Relaxed structures: Fm-3m Ag(110) on I222 Ag2BaSnSe4(001)

9 cells of Ag(110) on 2 of Ag2BaSnSe4(001), with [1-11] along [100]; the film is strained by +1.0% and −0.3% in the plane and +0.0% along its normal. The learned potential PET-MAD placed the film on the substrate, for up to three pairs of terminations. DFT then relaxed up to 6 Å on each side of the interface, with the rest of the substrate held and the rest of the film rigid, and the same atoms of each slab alone.

The interface (Ag96Ba12Se48Sn12), relaxed in r2SCAN+rVV10:
168
Lattice="7.139 0 0 0 14.9571 0 0 0 50.4" pbc="T T F"
Se 5.136 1.505 7.419
Se 1.985 5.999 7.416
Se 5.136 8.983 7.419
Se 1.985 13.478 7.416
Ag 7.13 0.016 7.569
Ag 7.13 7.494 7.569
Sn 3.562 0.009 8.742
Sn 3.562 7.487 8.742
Ba 7.136 3.743 9.029
Ba 7.136 11.222 9.029
Se 2.142 1.494 10.297
Se 4.992 6.001 10.286
Se 2.142 8.972 10.297
Se 4.992 13.48 10.286
Ag 0.001 0.003 10.493
Ag 0.001 7.482 10.493
Ag 3.571 3.747 11.532
Ag 3.571 11.225 11.532
Se 5.676 2.244 11.626
Se 1.458 5.241 11.625
Se 5.676 9.723 11.626
Se 1.458 12.72 11.625
Ba 3.57 0 13.059
Sn 0 3.739 13.059
Ba 3.57 7.479 13.059
Sn 0 11.218 13.059
Se 1.465 2.261 14.512
Se 5.674 5.218 14.511
Se 1.465 9.739 14.512
Se 5.674 12.696 14.511
Ag 3.57 3.739 14.551
Ag 3.57 11.218 14.551
Ag 0 0 15.742
Ag 0 7.479 15.742
Se 5.034 1.479 15.781
Se 2.105 6 15.781
Se 5.034 8.957 15.781
Se 2.105 13.479 15.781
Sn 3.57 0 17.233
Ba 0 3.739 17.233
Sn 3.57 7.479 17.233
Ba 0 11.218 17.233
Ag 0 0 18.725
Se 2.105 1.479 18.686
Se 5.034 6 18.686
Ag 0 7.479 18.725
Se 2.105 8.957 18.686
Se 5.034 13.479 18.686
Ag 3.57 3.739 19.916
Ag 3.57 11.218 19.916
Se 5.674 2.261 19.955
Se 1.465 5.218 19.955
Se 5.674 9.739 19.955
Se 1.465 12.696 19.955
Ba 3.57 0 21.408
Sn 0 3.739 21.408
Ba 3.57 7.479 21.408
Sn 0 11.218 21.408
Se 1.465 2.261 22.861
Ag 3.57 3.739 22.9
Se 5.674 5.218 22.861
Se 1.465 9.739 22.861
Ag 3.57 11.218 22.9
Se 5.674 12.696 22.861
Ag 0 0 24.091
Se 5.034 1.479 24.13
Se 2.105 6 24.13
Ag 0 7.479 24.091
Se 5.034 8.957 24.13
Se 2.105 13.479 24.13
Sn 3.57 0 25.583
Ba 0 3.739 25.583
Sn 3.57 7.479 25.583
Ba 0 11.218 25.583
Se 1.975 8.898 26.948
Se 2.121 1.537 27.01
Se 4.96 5.923 27.044
Se 5.142 13.518 26.968
Ag 7.078 7.353 27.139
Ag 7.115 0.174 27.179
Se 1.679 12.67 28.114
Ag 3.79 11.25 28.319
Se 5.563 2.458 28.394
Se 5.784 9.693 28.406
Ag 3.371 3.73 28.639
Se 1.266 5.042 29.139
Ba 3.397 7.536 29.495
Ba 3.749 0.034 29.587
Sn 0.256 11.265 29.692
Sn 6.786 3.3 30.591
Se 1.051 1.071 30.818
Se 5.984 13.05 30.899
Se 1.911 9.963 31.195
Ag 2.526 4.379 31.486
Ag 4.578 10.856 31.592
Se 4.903 6.12 31.803
Ag 2.454 1.803 32.908
Ag 4.838 3.378 32.883
Ag 0.109 5.067 32.943
Ag 7.079 0.046 32.97
Ag 4.735 8.469 33.002
Ag 7.027 10.067 33.027
Ag 2.37 6.767 33.053
Ag 2.3 11.831 33.089
Ag 4.644 13.441 33.125
Ag 4.739 0.977 34.373
Ag 0.011 2.576 34.392
Ag 2.411 4.228 34.367
Ag 0.028 7.564 34.432
Ag 2.323 14.278 34.412
Ag 4.803 5.903 34.502
Ag 2.344 9.249 34.458
Ag 4.726 10.88 34.452
Ag 7.09 12.589 34.48
Ag 7.103 0.131 35.848
Ag 4.77 3.416 35.838
Ag 2.374 1.774 35.854
Ag 0.034 5.06 35.855
Ag 2.386 6.746 35.889
Ag 4.756 8.407 35.888
Ag 7.115 10.082 35.879
Ag 2.348 11.767 35.888
Ag 4.713 13.429 35.901
Ag 4.743 0.952 37.298
Ag 7.128 2.602 37.295
Ag 2.389 4.258 37.278
Ag 4.761 5.91 37.286
Ag 7.131 7.58 37.302
Ag 2.367 9.259 37.302
Ag 4.736 10.923 37.298
Ag 7.112 12.588 37.314
Ag 2.341 14.258 37.309
Ag 7.123 0.116 38.728
Ag 2.364 1.778 38.728
Ag 4.744 3.44 38.728
Ag 7.123 5.102 38.728
Ag 2.364 6.764 38.728
Ag 4.744 8.426 38.728
Ag 7.123 10.088 38.728
Ag 2.364 11.749 38.728
Ag 4.744 13.411 38.728
Ag 4.745 0.949 40.148
Ag 7.125 2.611 40.148
Ag 2.365 4.272 40.148
Ag 4.745 5.934 40.148
Ag 7.125 7.596 40.148
Ag 2.365 9.258 40.148
Ag 4.745 10.92 40.148
Ag 7.125 12.582 40.148
Ag 2.365 14.244 40.148
Ag 7.123 0.119 41.647
Ag 2.364 1.78 41.647
Ag 4.744 3.442 41.647
Ag 7.123 5.104 41.647
Ag 2.364 6.766 41.647
Ag 4.744 8.428 41.647
Ag 7.123 10.09 41.647
Ag 2.364 11.752 41.647
Ag 4.744 13.414 41.647
Ag 4.742 0.95 42.963
Ag 7.121 2.612 42.963
Ag 2.362 4.274 42.963
Ag 4.742 5.936 42.963
Ag 7.121 7.598 42.963
Ag 2.362 9.26 42.963
Ag 4.742 10.922 42.963
Ag 7.121 12.583 42.963
Ag 2.362 14.245 42.963

The strained slab of Fm-3m Ag(110) alone (Ag72), relaxed in r2SCAN+rVV10:
72
Lattice="7.139 0 0 0 14.9571 0 0 0 23.04" pbc="T T F"
Ag 7.121 0.109 6.562
Ag 2.362 1.768 6.563
Ag 4.743 3.432 6.562
Ag 7.121 5.096 6.566
Ag 2.364 6.757 6.564
Ag 4.749 8.415 6.563
Ag 7.128 10.078 6.561
Ag 2.366 11.74 6.562
Ag 4.742 13.405 6.563
Ag 4.743 0.939 7.878
Ag 7.123 2.601 7.88
Ag 2.365 4.263 7.879
Ag 4.743 5.924 7.882
Ag 7.127 7.588 7.885
Ag 2.37 9.248 7.881
Ag 4.748 10.91 7.878
Ag 7.123 12.572 7.879
Ag 2.364 14.232 7.879
Ag 7.128 0.108 9.383
Ag 2.371 1.769 9.38
Ag 4.75 3.432 9.383
Ag 7.131 5.092 9.382
Ag 2.369 6.758 9.385
Ag 4.749 8.419 9.379
Ag 7.129 10.08 9.38
Ag 2.369 11.742 9.381
Ag 4.747 13.402 9.383
Ag 4.747 0.937 10.796
Ag 7.129 2.599 10.798
Ag 2.371 4.262 10.797
Ag 4.75 5.925 10.797
Ag 7.126 7.588 10.797
Ag 2.369 9.248 10.799
Ag 4.748 10.91 10.796
Ag 7.128 12.571 10.796
Ag 2.367 14.232 10.798
Ag 7.127 0.107 12.245
Ag 2.368 1.768 12.245
Ag 4.748 3.43 12.245
Ag 7.127 5.092 12.245
Ag 2.368 6.754 12.245
Ag 4.748 8.416 12.245
Ag 7.127 10.078 12.245
Ag 2.368 11.74 12.245
Ag 4.748 13.402 12.245
Ag 4.749 0.939 13.664
Ag 7.129 2.601 13.664
Ag 2.369 4.263 13.664
Ag 4.749 5.925 13.664
Ag 7.129 7.587 13.664
Ag 2.369 9.249 13.664
Ag 4.749 10.911 13.664
Ag 7.129 12.572 13.664
Ag 2.369 14.234 13.664
Ag 7.127 0.109 15.163
Ag 2.368 1.771 15.163
Ag 4.748 3.433 15.163
Ag 7.127 5.095 15.163
Ag 2.368 6.757 15.163
Ag 4.748 8.418 15.163
Ag 7.127 10.08 15.163
Ag 2.368 11.742 15.163
Ag 4.748 13.404 15.163
Ag 4.746 0.941 16.479
Ag 7.125 2.603 16.479
Ag 2.366 4.264 16.479
Ag 4.746 5.926 16.479
Ag 7.125 7.588 16.479
Ag 2.366 9.25 16.479
Ag 4.746 10.912 16.479
Ag 7.125 12.574 16.479
Ag 2.366 14.236 16.479
